Relaxed surfaces of Ag5LaF8 (I-4m2)

Miller indices refer to the conventional cell with roughly a = 7.7 Å, c = 7.7 Å. A slab's termination, or an adsorbate's site, needn't be the most stable one. Unless it was free, the lattice is the bulk crystal's, which may come from another functional.

A (110) slab (20 Ag, 32 F and 4 La atoms), relaxed in r2SCAN:
56
Lattice="7.46 0 0 0 10.7082 0 0 0 26.3482" pbc="T T F"
F 6.402 4.356 8.914
F 1.058 6.352 8.914
F 5.093 0.968 8.987
F 2.367 9.74 8.987
Ag 0 0 9.281
Ag 2.659 1.223 9.289
Ag 1.385 4.204 9.265
Ag 6.075 6.504 9.265
Ag 4.801 9.485 9.289
F 0.278 2.107 9.354
F 3.487 3.365 9.389
F 3.973 7.343 9.389
F 7.182 8.602 9.354
La 5.596 2.825 10.421
La 1.864 7.883 10.421
F 3.629 1.778 11.603
F 0.123 3.646 11.64
F 7.337 7.062 11.64
F 3.831 8.93 11.603
F 6.403 1.074 11.892
Ag 1.316 1.317 11.87
Ag 6.144 9.391 11.87
F 1.057 9.634 11.892
Ag 2.41 3.981 12.016
Ag 5.05 6.727 12.016
F 4.793 4.344 12.083
F 2.667 6.365 12.083
Ag 3.73 0 13.113
Ag 0 5.354 13.236
F 1.063 1.01 14.265
Ag 6.14 1.373 14.332
Ag 1.32 9.335 14.332
F 6.397 9.698 14.265
Ag 5.046 4.037 14.478
F 2.673 4.28 14.456
F 4.787 6.428 14.456
Ag 2.414 6.671 14.478
F 3.853 1.708 14.708
F 7.359 3.576 14.745
F 0.101 7.132 14.745
F 3.607 9 14.708
La 1.866 2.529 15.927
La 5.594 8.18 15.927
F 7.217 1.989 16.959
F 4.008 3.248 16.994
F 3.452 7.461 16.994
F 0.243 8.72 16.959
Ag 5.115 1.15 17.083
Ag 6.389 4.131 17.059
Ag 3.73 5.354 17.068
Ag 1.071 6.577 17.059
Ag 2.345 9.558 17.083
F 2.672 0.998 17.434
F 1.363 4.386 17.361
F 6.097 6.322 17.361
F 4.788 9.71 17.434

A (110) slab (10 Ag, 16 F and 2 La atoms), relaxed in r2SCAN with the first 12 atoms held:
28
Lattice="6.5253 0 0 -2.261 6.1211 0 0 0 25.2702" pbc="T T F"
La 3.263 0 10.497
F 3.593 2.222 11.497
F 0.672 3.899 11.497
Ag -0.35 1.815 11.849
Ag 4.614 4.306 11.849
F 1.521 0.297 12.096
F 2.744 5.824 12.096
Ag 2.132 3.061 13.174
F -0.248 1.529 14.252
F 4.513 4.592 14.252
Ag 1.824 0.301 14.499
Ag 2.44 5.82 14.499
F 2.1 1.276 8.851
F 2.164 4.845 8.851
F 4.884 1.445 9.234
F -0.62 4.676 9.234
Ag 0.611 2.812 9.271
Ag 3.653 3.31 9.271
Ag 0 0 9.432
F 3.541 1.949 14.576
F 0.723 4.172 14.576
La -1.13 3.061 15.926
F 4.973 0.803 16.767
F -0.708 5.318 16.767
Ag 2.374 1.226 17.131
Ag 1.89 4.896 17.131
F 0.76 2.923 17.289
F 3.505 3.198 17.289

A (100) slab (15 Ag, 24 F and 3 La atoms), relaxed in r2SCAN:
42
Lattice="7.46 0 0 0 7.5719 0 0 0 27.7345" pbc="T T F"
F 3.241 0 7.966
Ag 5.311 0 8.301
F 7.403 0 8.606
La 1.995 0 9.951
Ag 3.268 3.786 10.116
F 3.968 1.586 10.176
Ag 6.282 1.853 10.229
F 1.14 2.218 10.151
F 1.14 5.353 10.151
Ag 6.282 5.719 10.229
F 3.968 5.986 10.176
F 7.386 0 11.509
F 6.142 3.786 11.567
Ag 5.024 0 12.034
Ag 1.1 3.786 12.029
F 2.631 0 12.254
F 3.391 3.786 12.538
Ag 7.439 0 13.867
F 4.747 1.508 13.867
Ag 2.323 1.79 13.867
F 7.448 2.388 13.867
La 5.407 3.786 13.867
F 7.448 5.184 13.867
Ag 2.323 5.782 13.867
F 4.747 6.064 13.867
F 3.391 3.786 15.196
F 2.631 0 15.48
Ag 5.024 0 15.7
Ag 1.1 3.786 15.706
F 7.386 0 16.225
F 6.142 3.786 16.167
Ag 6.282 1.853 17.506
Ag 6.282 5.719 17.506
F 3.968 1.586 17.558
F 1.14 2.218 17.583
Ag 3.268 3.786 17.618
F 1.14 5.353 17.583
F 3.968 5.986 17.558
La 1.995 0 17.783
F 7.403 0 19.129
Ag 5.311 0 19.434
F 3.241 0 19.769

A (112) slab (20 Ag, 32 F and 4 La atoms), relaxed in r2SCAN with the first 20 atoms held:
56
Lattice="6.5253 0 0 0 10.7082 0 0 0 27.8841" pbc="T T F"
F 1.649 1.078 12.115
Ag 1.953 9.383 12.111
La 3.391 2.677 12.412
Ag 0.129 5.354 12.412
F 5.133 1.078 12.709
Ag 4.83 9.383 12.712
F 1.589 7.032 13.25
F 1.421 3.677 13.491
Ag 4.172 6.679 13.657
F 4.273 4.276 13.943
F 0.377 9.63 13.941
Ag 0.479 1.325 14.227
F 3.23 9.031 14.393
F 3.061 1.678 14.634
Ag 6.346 4.029 15.172
F 6.043 6.432 15.176
Ag 4.522 0 15.472
La 1.259 8.031 15.472
Ag 2.698 4.029 15.773
F 3.001 6.432 15.769
F 4.366 9.684 7.916
Ag 5.361 0.834 8.105
F 0.672 9.659 8.379
F 6.277 2.712 8.552
F 4.622 6.143 8.716
Ag 4.171 4.009 9.196
Ag 2.26 0.123 9.309
La 5.578 8.188 9.318
Ag 0.463 4.577 9.62
F 0.949 6.767 9.602
F 3.532 1.832 10.024
F 3.566 8.952 10.457
Ag 6.415 1.389 10.627
F 2.484 4.396 10.958
F 6.367 9.679 10.987
Ag 2.776 6.734 11.105
F 5.429 3.571 11.366
F 5.22 7.012 11.49
F 5.956 1.658 16.394
F 5.747 8.925 16.518
Ag 1.875 1.38 16.779
F 4.809 4.325 16.897
F 2.167 9.75 16.926
Ag 4.761 6.744 17.257
F 1.085 3.598 17.427
F 1.119 7.186 17.86
F 3.702 1.413 18.282
Ag 4.187 9.931 18.264
La 5.598 2.833 18.566
Ag 2.391 5.477 18.575
Ag 0.48 9.363 18.688
F 0.029 0.789 19.168
F 4.899 8.066 19.332
F 3.979 4.305 19.505
Ag 5.815 6.188 19.78
F 0.285 4.33 19.968

A (310) slab (25 Ag, 40 F and 5 La atoms), relaxed in r2SCAN with the first 29 atoms held:
70
Lattice="7.46 0 0 -3.73 11.9722 0 0 0 29.5083" pbc="T T F"
La 1.865 5.986 12.36
F 6.347 1.912 12.609
F 3.877 7.327 12.807
Ag 1.289 1.802 12.94
Ag -1.289 7.8 12.964
F 1.113 8.131 13.075
F 3.583 1.644 13.413
Ag 3.73 9.578 13.557
F -0.147 5.539 13.701
F 1.113 11.024 14.039
Ag -1.289 11.355 14.149
Ag 5.019 5.381 14.174
F -3.583 11.828 14.307
F 2.617 5.271 14.505
La 5.595 1.197 14.754
F -1.113 9.096 15.003
F 0.147 2.538 15.201
Ag 1.289 8.985 15.334
Ag 2.441 3.012 15.359
F 4.843 3.342 15.469
F 3.583 8.828 15.808
Ag 0 4.789 15.951
F 3.583 0.75 16.095
F 4.843 6.235 16.433
Ag 2.441 6.566 16.544
Ag 1.289 0.592 16.568
F 0.147 7.039 16.702
F 6.347 0.482 16.899
La -1.865 8.381 17.149
F 3.103 0.125 7.968
Ag 1.461 11.811 8.135
F 3.551 11.418 8.444
F -2.559 8.912 9.224
F 0.197 9.799 9.166
Ag 2.531 9.35 9.391
La -1.818 11.162 9.764
Ag -0.181 7.931 10.181
F 2.232 7.208 10.317
Ag 4.665 7.073 10.484
F 3.841 0.529 10.638
Ag 6.097 0.627 10.655
F 0.873 1.068 10.653
F -0.308 5.954 11.034
Ag 3.627 2.711 11.287
F 3.637 10.465 11.295
F 4.016 4.997 11.375
F 1.426 3.807 11.714
F -1.02 10.044 11.782
Ag 1.326 10.202 11.849
Ag -1.204 4.029 11.917
F 2.551 4.27 17.362
F 0.158 9.912 17.499
Ag 4.994 4.141 17.737
F -2.671 10.525 17.744
Ag 2.45 10.198 17.767
F -0.122 3.924 18.09
F 3.517 8.032 18.417
Ag -0.321 11.945 18.416
F 1.204 1.474 18.775
Ag 6.306 1.794 18.879
F 3.953 2.081 18.937
Ag 1.411 7.657 19.002
F -0.846 7.786 19.186
La 1.933 3.594 19.632
F 3.927 5.05 19.716
Ag -1.372 5.581 19.928
F 0.874 5.662 20.11
F -0.09 3.015 20.875
Ag 5.278 3.116 21.174
F 3.201 3.014 21.502
